Relaxed structures: Fm-3m Ag(110) on Fd-3m Mg2GeO4(110)

4 cells of Ag(110) on 1 of Mg2GeO4(110), with [1-10] along [1-10]; the film is strained by +0.7% and +0.7% in the plane and −0.4% along its normal. The learned potential PET-MAD placed the film on the substrate, for up to three pairs of terminations. DFT then relaxed up to 6 Å on each side of the interface, with the rest of the substrate held and the rest of the film rigid, and the same atoms of each slab alone.

The interface (32 Ag, 14 Ge, 28 Mg and 56 O atoms), relaxed in r2SCAN+rVV10:
130
Lattice="5.813 0 0 0 8.2208 0 0 0 44.8" pbc="T T F"
O 2.907 1.043 6.52
Mg 2.905 7.395 6.547
O 2.904 5.51 6.609
Ge 2.905 2.056 7.902
Mg 1.589 5.014 7.922
Mg 4.221 5.012 7.921
O 1.411 7.191 7.924
O 4.403 7.188 7.922
O 1.477 3.071 8.005
O 4.332 3.071 8.007
Ge 0 8.011 8.392
Mg 5.812 3.098 9.3
O 5.811 5.191 9.327
O 2.906 0.982 9.435
Mg 2.905 7.173 9.432
O -0.001 1.071 9.511
O 2.906 5.163 9.48
O 1.418 7.195 10.845
O 4.393 7.195 10.845
Mg 1.488 1.073 10.902
Mg 4.324 1.074 10.902
O 1.438 3.105 10.895
O 4.374 3.105 10.895
Ge 2.906 4.101 10.886
Ge 5.811 6.112 10.869
O 0 1.03 12.337
O 2.907 1.026 12.337
Mg 0 3.083 12.34
O 0 5.136 12.343
O 2.907 5.14 12.343
Mg 2.907 7.193 12.34
Ge 0 0 13.793
Ge 2.907 2.055 13.793
O 1.45 3.085 13.793
O 4.362 3.085 13.793
Mg 1.453 5.138 13.793
Mg 4.36 5.138 13.793
O 1.456 7.191 13.793
O 4.357 7.191 13.793
O 0 1.03 15.249
O 2.907 1.026 15.249
Mg 0 3.083 15.247
O 0 5.136 15.244
O 2.907 5.14 15.244
Mg 2.907 7.193 15.247
Mg 1.453 1.028 16.7
Mg 4.36 1.028 16.7
O 1.45 3.081 16.7
O 4.362 3.081 16.7
Ge 2.907 4.11 16.7
Ge 0 6.166 16.7
O 1.456 7.195 16.7
O 4.357 7.195 16.7
O 0 1.03 18.151
O 2.907 1.026 18.151
Mg 0 3.083 18.153
O 0 5.136 18.156
O 2.907 5.14 18.156
Mg 2.907 7.193 18.153
Ge 0 0 19.607
Ge 2.907 2.055 19.607
O 1.45 3.085 19.607
O 4.362 3.085 19.607
Mg 1.453 5.138 19.607
Mg 4.36 5.138 19.607
O 1.456 7.191 19.607
O 4.357 7.191 19.607
O 0 1.03 21.062
O 2.907 1.026 21.062
Mg 0 3.083 21.06
O 0 5.136 21.057
O 2.907 5.14 21.057
Mg 2.907 7.193 21.06
Mg 1.443 1.025 22.525
Mg 4.37 1.026 22.528
O 1.445 3.076 22.524
O 4.368 3.079 22.529
Ge 2.905 4.079 22.473
Ge 0 6.158 22.524
O 1.448 7.187 22.514
O 4.365 7.187 22.51
O 2.905 5.149 23.886
Mg 2.904 7.205 23.948
O 0.004 1.006 24
O 2.904 1.029 23.955
O 0.009 5.125 23.991
Mg 0.003 3.032 24.087
Mg 1.54 5.103 25.324
Mg 4.287 5.094 25.299
Ge 2.895 2.149 25.355
O 4.397 7.131 25.411
O 1.465 3.138 25.453
O 4.347 3.124 25.458
O 1.418 7.149 25.456
Ge 5.804 0.052 25.55
Mg 2.929 7.342 26.73
O 2.948 1.075 26.762
O 2.947 5.375 26.79
Ag 4.952 1.299 27.786
Ag 1.548 4.939 28.444
Ag 4.52 4.971 28.384
Ag 1.662 1.048 28.547
Ag 0.135 7.151 29.604
Ag 0.159 3.023 29.826
Ag 3.137 2.992 29.819
Ag 3.068 7.12 29.778
Ag 4.539 0.927 31.122
Ag 1.618 5.079 31.217
Ag 4.55 5.102 31.191
Ag 1.616 0.942 31.256
Ag 3.086 3.014 32.638
Ag 0.167 7.128 32.605
Ag 3.087 7.124 32.649
Ag 0.161 3.002 32.66
Ag 1.626 0.955 34.079
Ag 4.533 0.955 34.079
Ag 1.626 5.065 34.079
Ag 4.533 5.065 34.079
Ag 0.177 3.01 35.492
Ag 3.084 3.01 35.492
Ag 0.177 7.121 35.492
Ag 3.084 7.121 35.492
Ag 1.629 0.955 36.991
Ag 4.535 0.955 36.991
Ag 1.629 5.065 36.991
Ag 4.535 5.065 36.991
Ag 0.173 3.01 38.295
Ag 3.079 3.01 38.295
Ag 0.173 7.12 38.295
Ag 3.079 7.12 38.295

The slab of Fd-3m Mg2GeO4(110) alone (14 Ge, 28 Mg and 56 O atoms), relaxed in r2SCAN+rVV10:
98
Lattice="5.813 0 0 0 8.2208 0 0 0 33.6" pbc="T T F"
O 2.907 1.043 6.62
Mg 2.905 7.395 6.647
O 2.904 5.51 6.708
Ge 2.905 2.056 8.002
Mg 1.589 5.014 8.022
Mg 4.221 5.012 8.021
O 1.411 7.191 8.023
O 4.403 7.188 8.022
O 1.477 3.071 8.105
O 4.332 3.071 8.107
Ge 0 8.011 8.492
Mg 5.812 3.098 9.399
O 5.811 5.191 9.427
O 2.906 0.982 9.535
Mg 2.905 7.173 9.532
O -0.001 1.071 9.61
O 2.906 5.163 9.58
O 1.418 7.195 10.944
O 4.393 7.195 10.945
Mg 1.488 1.073 11.001
Mg 4.324 1.074 11.001
O 1.438 3.105 10.995
O 4.374 3.105 10.995
Ge 2.906 4.101 10.986
Ge 5.811 6.112 10.969
O 0 1.03 12.437
O 2.907 1.026 12.437
Mg 0 3.083 12.44
O 0 5.136 12.443
O 2.907 5.14 12.443
Mg 2.907 7.193 12.44
Ge 0 0 13.893
Ge 2.907 2.055 13.893
O 1.45 3.085 13.893
O 4.362 3.085 13.893
Mg 1.453 5.138 13.893
Mg 4.36 5.138 13.893
O 1.456 7.191 13.893
O 4.357 7.191 13.893
O 0 1.03 15.349
O 2.907 1.026 15.349
Mg 0 3.083 15.346
O 0 5.136 15.344
O 2.907 5.14 15.344
Mg 2.907 7.193 15.346
Mg 1.453 1.028 16.8
Mg 4.36 1.028 16.8
O 1.45 3.081 16.8
O 4.362 3.081 16.8
Ge 2.907 4.11 16.8
Ge 0 6.166 16.8
O 1.456 7.195 16.8
O 4.357 7.195 16.8
O 0 1.03 18.25
O 2.907 1.026 18.25
Mg 0 3.083 18.253
O 0 5.136 18.256
O 2.907 5.14 18.256
Mg 2.907 7.193 18.253
Ge 0 0 19.706
Ge 2.907 2.055 19.706
O 1.45 3.085 19.706
O 4.362 3.085 19.706
Mg 1.453 5.138 19.706
Mg 4.36 5.138 19.706
O 1.456 7.191 19.706
O 4.357 7.191 19.706
O 0 1.03 21.162
O 2.907 1.026 21.162
Mg 0 3.083 21.16
O 0 5.136 21.157
O 2.907 5.14 21.157
Mg 2.907 7.193 21.16
Mg 1.489 1.072 22.599
Mg 4.325 1.072 22.599
O 1.44 3.105 22.607
O 4.374 3.105 22.607
Ge 2.907 4.102 22.613
Ge 0 6.114 22.63
O 1.425 7.192 22.653
O 4.389 7.192 22.652
O 0.001 1.069 23.987
O 2.907 5.161 24.024
O 2.907 0.985 24.062
Mg 2.907 7.176 24.084
Mg 0.001 3.096 24.199
O 0.001 5.189 24.17
Ge 0.001 8.014 25.113
O 1.481 3.07 25.494
O 4.334 3.07 25.494
Ge 2.907 2.054 25.599
Mg 1.59 5.01 25.586
Mg 4.225 5.009 25.586
O 1.411 7.194 25.581
O 4.404 7.194 25.581
O 2.908 5.498 26.892
O 2.907 1.042 26.981
Mg 2.908 7.386 26.987

The strained slab of Fm-3m Ag(110) alone (32 Ag atoms), relaxed in r2SCAN+rVV10:
32
Lattice="5.813 0 0 0 8.2208 0 0 0 23.04" pbc="T T F"
Ag 1.626 0.955 6.584
Ag 4.531 0.955 6.585
Ag 1.625 5.062 6.582
Ag 4.532 5.063 6.583
Ag 0.174 3.008 7.89
Ag 3.079 3.01 7.89
Ag 0.173 7.119 7.887
Ag 3.081 7.118 7.887
Ag 1.628 0.95 9.393
Ag 4.535 0.954 9.392
Ag 1.626 5.066 9.389
Ag 4.533 5.062 9.391
Ag 0.173 3.009 10.797
Ag 3.079 3.008 10.798
Ag 0.173 7.118 10.798
Ag 3.081 7.118 10.798
Ag 1.625 0.952 12.242
Ag 4.532 0.952 12.242
Ag 1.625 5.063 12.242
Ag 4.532 5.063 12.242
Ag 0.176 3.008 13.656
Ag 3.082 3.008 13.656
Ag 0.176 7.118 13.656
Ag 3.082 7.118 13.656
Ag 1.627 0.952 15.154
Ag 4.534 0.952 15.154
Ag 1.627 5.063 15.154
Ag 4.534 5.063 15.154
Ag 0.171 3.008 16.458
Ag 3.078 3.008 16.458
Ag 0.171 7.118 16.458
Ag 3.078 7.118 16.458

The interface (32 Ag, 14 Ge, 28 Mg and 56 O atoms), relaxed in r2SCAN+rVV10:
130
Lattice="5.813 0 0 0 8.2208 0 0 0 46.08" pbc="T T F"
O 5.524 0.49 7.038
Mg 3.732 8.115 7.11
O 2.497 1.212 7.37
O 1.515 7.002 8.637
O 4.389 6.987 8.621
Ge 0.138 8.104 8.572
Ge 2.799 2.208 8.711
O 4.234 3.234 8.707
O 1.434 3.309 8.762
Mg 4.329 5.1 9.049
Mg 1.44 5.15 9.106
O 0.042 0.932 10.045
Mg 5.754 2.958 9.995
Mg 2.935 7.283 10.085
O 2.915 1.078 10.164
O 5.776 5.124 10.308
O 2.908 5.2 10.337
Mg 1.46 1.031 11.604
Mg 4.362 1.029 11.609
O 1.438 3.066 11.638
O 4.372 3.061 11.63
O 1.457 7.21 11.631
O 4.354 7.224 11.633
Ge 2.903 4.057 11.698
Ge 5.807 6.214 11.701
O 0 1.03 13.096
O 2.907 1.026 13.096
Mg 0 3.083 13.098
O 0 5.136 13.101
O 2.907 5.14 13.101
Mg 2.907 7.193 13.098
Ge 0 0 14.552
Ge 2.907 2.055 14.552
O 1.45 3.085 14.552
O 4.362 3.085 14.552
Mg 1.453 5.138 14.552
Mg 4.36 5.138 14.552
O 1.456 7.191 14.552
O 4.357 7.191 14.552
O 0 1.03 16.008
O 2.907 1.026 16.008
Mg 0 3.083 16.005
O 0 5.136 16.002
O 2.907 5.14 16.002
Mg 2.907 7.193 16.005
Mg 1.453 1.028 17.458
Mg 4.36 1.028 17.458
O 1.45 3.081 17.458
O 4.362 3.081 17.458
Ge 2.907 4.11 17.458
Ge 0 6.166 17.458
O 1.456 7.195 17.458
O 4.357 7.195 17.458
O 0 1.03 18.909
O 2.907 1.026 18.909
Mg 0 3.083 18.911
O 0 5.136 18.914
O 2.907 5.14 18.914
Mg 2.907 7.193 18.911
Ge 0 0 20.365
Ge 2.907 2.055 20.365
O 1.45 3.085 20.365
O 4.362 3.085 20.365
Mg 1.453 5.138 20.365
Mg 4.36 5.138 20.365
O 1.456 7.191 20.365
O 4.357 7.191 20.365
O 0 1.03 21.821
O 2.907 1.026 21.821
Mg 0 3.083 21.818
O 0 5.136 21.815
O 2.907 5.14 21.815
Mg 2.907 7.193 21.818
Ge 2.906 4.086 23.247
Mg 1.448 1.028 23.282
Mg 4.364 1.028 23.282
O 1.443 3.08 23.286
O 4.369 3.08 23.286
Ge 5.812 6.175 23.252
O 1.45 7.194 23.27
O 4.361 7.194 23.27
O 2.906 1.032 24.703
O 5.811 5.145 24.708
O 2.905 5.16 24.678
Mg 2.905 7.209 24.718
O 5.812 0.974 24.796
Mg 5.811 3.015 24.858
Mg 1.457 5.111 26.042
Mg 4.353 5.11 26.043
Ge 2.903 2.177 26.096
O 1.482 3.188 26.172
O 4.326 3.187 26.173
O 1.474 7.098 26.207
O 4.335 7.097 26.204
Ge 5.811 8.15 26.257
O 2.896 1.192 27.518
Mg 2.908 7.53 27.598
O 5.801 0.588 27.837
Ag 1.448 5.563 29.081
Ag 4.328 5.558 29.083
Ag 1.41 1.847 29.156
Ag 4.372 1.846 29.162
Ag 5.793 7.72 30.367
Ag 2.886 7.734 30.498
Ag 2.887 3.675 30.613
Ag 5.796 3.721 30.604
Ag 1.424 1.577 31.953
Ag 4.345 1.578 31.955
Ag 1.424 5.757 31.983
Ag 4.346 5.756 31.984
Ag 2.883 3.665 33.414
Ag 5.79 3.655 33.429
Ag 2.884 7.791 33.41
Ag 5.79 7.789 33.373
Ag 1.43 1.61 34.858
Ag 4.337 1.61 34.858
Ag 1.43 5.721 34.858
Ag 4.337 5.721 34.858
Ag 2.887 3.665 36.271
Ag 5.794 3.665 36.271
Ag 2.887 7.776 36.271
Ag 5.794 7.776 36.271
Ag 1.433 1.61 37.77
Ag 4.339 1.61 37.77
Ag 1.433 5.721 37.77
Ag 4.339 5.721 37.77
Ag 2.883 3.665 39.074
Ag 5.79 3.665 39.074
Ag 2.883 7.776 39.074
Ag 5.79 7.776 39.074
